ScCuRhSi2 (I-4m2)

ScCuRhSi2 was modelled from ScRh2Si2 (I4/mmm; itself a constructed crystal) by replacing 50% of the Rh by Cu in an ordered pattern.

Structure relaxed by r2SCAN in our DFT code. Relaxed separately: the hybrid HSE06 (our DFT code), PBEsol (our DFT code) and the machine-learned potential SevenNet-l3i5.

Computing times, on virtual CPUs of a shared AMD EPYC server
Method | k-points | One run
r2SCAN (our DFT code) | 10×10×10 | 43 s on 1 CPU
r2SCAN (VASP) | 10×10×10 | not given
PBEsol (our DFT code) | 10×10×10 | 56 s on 1 CPU
r2SCAN-L (VASP) | 10×10×10 | not given
rSCAN (VASP) | 10×10×10 | not given
HSE06 (our DFT code) | 8×8×8 | 44 s on 4 CPUs
SevenNet-l3i5 | n/a | under 1 s on 1 CPU
PBEsol+DMFT (w2dynamics) | 12×12×12 | not given
One run is the wall time to compute the 5-atom cell from scratch, at fixed geometry with those k-points, plus any analysis of its bands, orbitals and charges, which differs between methods. DMFT's k-points and times are for primitive cells, which can have fewer atoms, and one run covers its bands and all the iterations of its loop.

HSE06 tends to make a metal's bands too wide and its moments too large, so a GGA is often nearer to measurement. The density of states is a broadened average over interpolated bands, and can be 20% or more from the value at the Fermi level itself.

The crystal is tetragonal, I-4m2 (No. 119), with a = 3.859 Å, c = 10.033 Å. Its sites are Si 4e (0, 0, 0.3861); Sc 2a (0, 0, 0); Cu 2d (1/2, 0, 1/4); Rh 2c (0, 1/2, 1/4).

Property | Method and value
Formation energy (eV/atom) | r2SCAN gives −0.769, HSE06 gives −0.812, PBEsol gives −0.777, SevenNet-l3i5 gives −0.752
Volume per atom (Å³) | r2SCAN gives 14.94, HSE06 gives 14.92, PBEsol gives 14.71, SevenNet-l3i5 gives 15.15
Bulk modulus (GPa) | HSE06 gives 151, PBEsol gives 153, SevenNet-l3i5 gives 146
Density of states at E_F (states/eV per atom) | r2SCAN gives 0.59, HSE06 gives 0.49, PBEsol gives 0.64
Shear modulus (GPa) | PBEsol gives 57, SevenNet-l3i5 gives 42
Debye temperature from elasticity (K) | PBEsol gives 418, SevenNet-l3i5 gives 362
Highest phonon at Γ (cm⁻¹) | r2SCAN gives 494, HSE06 gives 488, PBEsol gives 499, SevenNet-l3i5 gives 492

It has no band gap in r2SCAN. It has none in HSE06 either. Dynamical mean-field theory (PBEsol+DMFT in w2dynamics; U = 4.5 eV and J = 0.67 eV on Rh d) describes the paramagnet at 600 K. Such results depend on U and J. The paramagnet is a Fermi liquid. It has a mass enhancement of 1.0 and no large unscreened d moment.

At 0 K, r2SCAN finds no imaginary vibration at the zone centre.